Relaxed surfaces of Tl2LiGaF6 (Fm-3m)

Miller indices refer to the conventional cell with roughly a = 8.2 Å. A slab's termination, or an adsorbate's site, needn't be the most stable one. Unless it was free, the lattice is the bulk crystal's, which may come from another functional.

A (111) slab (36 F, 6 Ga, 6 Li and 12 Tl atoms), relaxed in r2SCAN with the first 22 atoms held:
60
Lattice="5.8036 0 0 0 10.0521 0 0 0 28.6158" pbc="T T F"
Li 2.902 1.675 11.939
Li 0 6.701 11.939
Tl 0 0 13.123
Tl 2.902 5.026 13.123
F 1.355 2.568 13.202
F 4.449 2.568 13.202
F 0 4.915 13.202
F 1.547 7.594 13.202
F 4.257 7.594 13.202
F 2.902 9.941 13.202
Ga 0 3.351 14.308
Ga 2.902 8.377 14.308
F 0 1.786 15.414
F 1.355 4.133 15.414
F 4.449 4.133 15.414
F 2.902 6.812 15.414
F 1.547 9.159 15.414
F 4.257 9.159 15.414
Tl 2.902 1.675 15.493
Tl 0 6.701 15.493
Li 0 0 16.677
Li 2.902 5.026 16.677
Li 0 3.372 8.027
Tl 2.902 1.41 8.281
Tl 0 6.924 8.298
F 1.54 4.191 8.443
F 4.263 4.191 8.443
F 0 1.623 8.478
F 2.902 6.519 8.512
F 1.33 9.339 8.537
F 4.473 9.339 8.537
Ga 2.902 4.982 9.531
Ga 0 0.05 9.605
F 2.902 3.422 10.639
Tl 2.902 8.31 10.635
F 1.371 0.849 10.677
F 4.433 0.849 10.677
F 1.521 5.765 10.66
F 4.282 5.765 10.66
F 0 8.485 10.685
Tl 0 3.395 10.902
Tl 0 3.306 17.714
F 1.371 5.853 17.938
F 4.433 5.853 17.938
F 0 8.268 17.931
F 1.521 0.936 17.956
F 4.282 0.936 17.956
F 2.902 3.279 17.977
Tl 2.902 8.444 17.981
Ga 0 6.651 19.01
Ga 2.902 1.72 19.085
F 2.902 0.182 20.104
F 0 5.079 20.138
F 1.33 7.415 20.079
F 4.473 7.415 20.079
F 1.54 2.51 20.172
F 4.263 2.51 20.172
Tl 2.902 5.292 20.335
Tl 0 9.83 20.318
Li 0 3.33 20.589

A (111) slab (18 F, 3 Ga, 3 Li and 6 Tl atoms), relaxed in r2SCAN with the first 10 atoms held:
30
Lattice="5.8036 0 0 -2.9018 5.0261 0 0 0 27.4312" pbc="T T F"
Tl 0 0 11.939
F -1.355 2.568 12.017
F 1.355 2.568 12.017
F 0 4.915 12.017
Ga 0 3.351 13.123
F 0 1.786 14.23
F -1.355 4.133 14.23
F 1.355 4.133 14.23
Tl 2.902 1.675 14.308
Li 0 0 15.493
Tl 2.902 1.675 6.881
F 0 1.554 7.381
F -1.556 4.249 7.381
F 1.556 4.249 7.381
Ga 0 0 8.4
Tl 0 3.351 9.288
F 1.35 0.78 9.59
F 4.453 0.78 9.59
F 2.902 3.467 9.59
Li 2.902 1.675 10.344
Tl 0 3.351 16.351
F 1.513 0.873 16.988
F 4.291 0.873 16.988
F 2.902 3.279 16.988
Ga 2.902 1.675 18.008
Tl 0 0 19.093
F 2.902 0.121 19.139
F 1.556 2.453 19.139
F 4.248 2.453 19.139
Li 0 3.351 19.314

A (110) slab (24 F, 4 Ga, 4 Li and 8 Tl atoms), relaxed in r2SCAN with the first 16 atoms held:
40
Lattice="5.8036 0 0 0 8.2075 0 0 0 25.8153" pbc="T T F"
Li 2.902 0 11.457
Tl 0 2.052 11.457
F 2.902 2.188 11.457
Ga 2.902 4.104 11.457
F 2.902 6.02 11.457
Tl 0 6.156 11.457
F 1.547 4.104 12.812
F 4.257 4.104 12.812
F 1.355 0 13.004
F 4.449 0 13.004
Ga 0 0 14.359
F 0 1.916 14.359
Tl 2.902 2.052 14.359
Li 0 4.104 14.359
Tl 2.902 6.156 14.359
F 0 6.291 14.359
F 1.388 0 7.364
F 4.416 0 7.364
Tl 2.902 1.93 8.27
Tl 2.902 6.278 8.27
Ga 0 0 8.596
F 0 1.963 8.647
F 0 6.245 8.647
Li 0 4.104 9.084
F 1.385 0 9.954
F 4.419 0 9.954
F 1.564 4.104 10.086
F 4.239 4.104 10.086
F 1.338 0 15.729
F 4.466 0 15.729
F 1.517 4.104 15.861
F 4.287 4.104 15.861
Li 2.902 0 16.731
F 2.902 2.141 17.168
Ga 2.902 4.104 17.219
F 2.902 6.067 17.168
Tl 0 2.174 17.545
Tl 0 6.034 17.545
F 1.514 4.104 18.451
F 4.29 4.104 18.451

A (331) slab (36 F, 6 Ga, 6 Li and 12 Tl atoms), relaxed in r2SCAN with the first 21 atoms held:
60
Lattice="5.8036 0 0 2.9018 12.6486 0 0 0 26.4523" pbc="T T F"
Li 2.902 0.666 11.343
F 1.547 4.971 11.721
F 4.257 4.971 11.721
F 5.804 11.185 11.845
Tl 2.902 11.317 11.814
Ga 5.804 9.32 12.285
F 5.804 7.455 12.724
F 1.355 1.021 12.849
F 4.449 1.021 12.849
Tl 2.902 7.323 12.755
Li 5.804 5.326 13.226
F 4.449 9.631 13.603
F 7.159 9.631 13.603
F 5.804 3.197 13.728
Tl 2.902 3.329 13.697
Ga 5.804 1.331 14.168
Tl 5.804 11.983 14.638
F 2.902 12.115 14.607
F 1.547 5.681 14.732
F 4.257 5.681 14.732
Li 2.902 9.986 15.109
F 4.304 12.124 7.395
F 7.303 12.124 7.395
Tl 2.902 1.764 7.827
F 5.804 1.62 8.185
Tl 5.804 10.522 8.585
Ga 2.902 12.441 8.577
F 1.553 4.431 9.137
F 4.25 4.431 9.137
F 2.902 10.549 9.115
Tl 5.804 6.419 9.541
F 1.38 0.122 9.93
F 4.423 0.122 9.93
Li 2.902 8.771 9.952
F 2.902 6.633 10.063
Ga 2.902 4.685 10.386
Tl 5.804 2.641 10.582
F 2.902 2.794 10.851
F 4.446 8.963 11.016
F 7.161 8.963 11.016
Tl 5.804 8.07 15.341
F 1.321 1.656 15.542
F 4.483 1.656 15.542
F 2.902 7.857 15.728
Ga 2.902 5.985 16.082
Tl 5.804 4.025 16.419
Li 2.902 1.697 16.509
F 2.902 4.129 16.505
F 4.418 10.387 16.595
F 7.189 10.387 16.595
F 1.527 6.277 17.385
F 4.276 6.277 17.385
F 5.804 12.62 17.427
Tl 2.902 12.626 17.763
Ga 5.804 10.718 17.902
Li 5.804 7.031 18.014
F 5.804 8.814 18.309
Tl 2.902 8.886 18.612
F 4.419 10.988 19.107
F 7.188 10.988 19.107

A (100) slab (18 F, 3 Ga, 3 Li and 6 Tl atoms), relaxed in r2SCAN:
30
Lattice="5.8036 0 0 0 5.8036 0 0 0 26.7113" pbc="T T F"
Tl 2.902 0 7.347
F 0 0 7.359
Ga 0 0 9.184
F 1.422 1.34 9.225
F 4.382 1.34 9.225
F 1.422 4.463 9.225
F 4.382 4.463 9.225
Li 2.902 2.902 9.528
F 0 0 11.099
Tl 0 2.902 11.207
Tl 2.902 0 11.308
F 2.902 2.902 11.436
Li 0 0 13.356
F 1.545 1.557 13.356
F 4.259 1.557 13.356
Ga 2.902 2.902 13.356
F 1.545 4.247 13.356
F 4.259 4.247 13.356
F 2.902 2.902 15.275
Tl 2.902 0 15.403
Tl 0 2.902 15.505
F 0 0 15.612
Li 2.902 2.902 17.183
Ga 0 0 17.528
F 1.422 1.34 17.486
F 4.382 1.34 17.486
F 1.422 4.463 17.486
F 4.382 4.463 17.486
F 0 0 19.352
Tl 2.902 0 19.365
